Relaxed surfaces of CaGe3Te4 (R3m)

Miller indices refer to the conventional cell with roughly a = 8.5 Å, c = 11.1 Å. A slab's termination, or an adsorbate's site, needn't be the most stable one. Unless it was free, the lattice is the bulk crystal's, which may come from another functional.

A (10-11) slab (3 Ca, 9 Ge and 12 Te atoms), relaxed in r2SCAN+rVV10 with the first 8 atoms held:
24
Lattice="6.1746 0 0 -0.3324 6.1657 0 0 0 30.6522" pbc="T T F"
Te 5.665 0.483 13.668
Te 2.392 3.585 13.676
Ge 2.271 0.745 13.936
Ge 5.221 3.858 13.936
Te 2.402 0.64 16.737
Ca 5.504 0.635 16.732
Te 5.333 3.733 16.737
Ge 1.938 4.014 16.985
Te 5.847 0.31 7.454
Te 2.51 3.473 7.729
Ge 2.387 0.64 7.919
Ge 5.332 3.747 7.919
Ca 5.73 0.421 10.51
Ge 2.221 3.746 10.48
Te 2.628 0.41 10.686
Te 5.574 3.52 10.686
Te 5.523 0.617 19.864
Ge 2.122 0.895 19.991
Te 2.192 3.773 19.965
Ge 5.063 3.998 19.991
Ge 1.874 4.075 22.713
Te 2.342 0.654 22.88
Ca 5.448 0.688 22.895
Te 5.315 3.792 22.88

A (11-20) slab (3 Ca, 9 Ge and 12 Te atoms), relaxed in r2SCAN+rVV10:
24
Lattice="6.1746 0 0 0.6648 8.9396 0 0 0 27.7473" pbc="T T F"
Te 6.599 6.612 7.526
Ge 3.922 6.739 7.947
Te 3.075 0.018 9.621
Ca 6.798 8.906 9.56
Te 3.475 4.614 9.667
Ge 0.687 4.983 9.696
Te 0.171 2.283 11.73
Ge 3.881 7.112 11.725
Ge 3.63 2.687 11.837
Te 6.674 6.831 11.783
Te 3.112 0.136 13.874
Ge 0.313 0.433 13.874
Ca 0.366 4.512 13.874
Te 3.474 4.566 13.874
Ge 3.63 2.687 15.911
Te 0.171 2.283 16.017
Te 6.674 6.831 15.964
Ge 3.881 7.112 16.022
Te 3.075 0.018 18.127
Te 3.475 4.614 18.08
Ge 0.687 4.983 18.051
Ca 6.798 8.906 18.188
Ge 3.922 6.739 19.8
Te 6.599 6.612 20.222

A (10-11) slab (3 Ca, 9 Ge and 12 Te atoms), relaxed in r2SCAN+rVV10 with the first 8 atoms held:
24
Lattice="6.1746 0 0 -0.3324 6.1657 0 0 0 30.6971" pbc="T T F"
Te 2.735 0.325 13.672
Ca 5.837 0.32 13.668
Te 5.665 3.418 13.672
Ge 2.271 3.699 13.92
Te 5.665 0.483 16.761
Te 2.392 3.585 16.77
Ge 2.271 0.745 17.029
Ge 5.221 3.858 17.029
Te 2.777 0.231 7.64
Ca 5.881 0.278 7.556
Te 5.761 3.38 7.64
Ge 2.33 3.643 7.922
Ge 2.533 0.499 10.544
Ge 5.48 3.609 10.544
Te 5.93 0.231 10.585
Te 2.614 3.374 10.666
Ca 5.644 0.503 19.926
Te 2.54 0.528 19.969
Te 5.452 3.601 19.969
Ge 2.104 3.857 20.063
Ge 2.206 0.798 22.74
Ge 5.164 3.92 22.74
Te 2.358 3.617 22.834
Te 5.664 0.484 23.044

A (21-31) slab (4 Ca, 12 Ge and 16 Te atoms), relaxed in r2SCAN+rVV10 with the first 16 atoms held:
32
Lattice="6.1746 0 0 0.9972 14.0658 0 0 0 27.253" pbc="T T F"
Te 0.51 5.773 11.546
Ge 3.904 6.134 11.646
Te 4.116 12.822 11.558
Ge 1.286 13.182 11.672
Ca 0.338 2.986 12.898
Te 3.44 2.992 12.9
Te 0.842 10.03 12.908
Ge 4.236 10.383 13.035
Te 0.177 0.229 14.245
Ge 3.572 0.591 14.345
Te 3.783 7.279 14.257
Ge 0.954 7.638 14.371
Te 0.51 4.486 15.608
Ca 1.003 11.508 15.597
Te 4.105 11.514 15.599
Ge 3.904 4.839 15.734
Te 6.622 6.88 7.503
Ge 3.94 6.88 7.94
Ge 0.75 4.637 9.027
Te 3.532 4.419 9.094
Ca 0.652 8.462 10.123
Te 0.184 1.422 10.195
Te 3.77 8.529 10.229
Ge 3.691 1.649 10.509
Ge 4.172 8.87 16.552
Te 3.485 1.836 16.997
Te 0.726 8.725 16.951
Ge 0.695 2.133 17.092
Ca 0.644 5.837 18.307
Te 3.76 5.948 18.314
Ge 3.92 3.321 19.26
Te 0.437 3.083 19.633

A (10-14) slab (4 Ca, 12 Ge and 16 Te atoms), relaxed in r2SCAN+rVV10 with the first 16 atoms held:
32
Lattice="8.494 0 0 0 10.5011 0 0 0 26.3768" pbc="T T F"
Ca 4.247 3.634 10.982
Te 0 8.882 10.998
Te 4.247 8.899 11.022
Ge 0 3.835 11.439
Te 2.117 5.458 12.308
Te 6.377 5.458 12.308
Ge 2.144 0.366 12.766
Ge 6.35 0.366 12.766
Te 0 2.029 13.65
Te 4.247 2.012 13.627
Ca 0 7.265 13.61
Ge 4.247 7.465 14.068
Te 2.13 9.089 14.937
Te 6.364 9.089 14.937
Ge 2.103 3.996 15.395
Ge 6.391 3.996 15.395
Ge 2.134 3.557 7.806
Ge 6.36 3.557 7.806
Te 4.247 5.281 8.403
Te 0 5.104 8.754
Ge 4.247 0.295 8.957
Te 2.074 1.716 9.851
Te 6.42 1.716 9.851
Ge 2.048 7.228 10.19
Ge 6.446 7.228 10.19
Ca 4.247 0.363 16.142
Ge 0 0.781 16.192
Te 4.247 5.611 16.246
Te 0 5.669 16.328
Te 2.114 2.122 17.553
Te 6.38 2.122 17.553
Ca 0 3.847 18.578
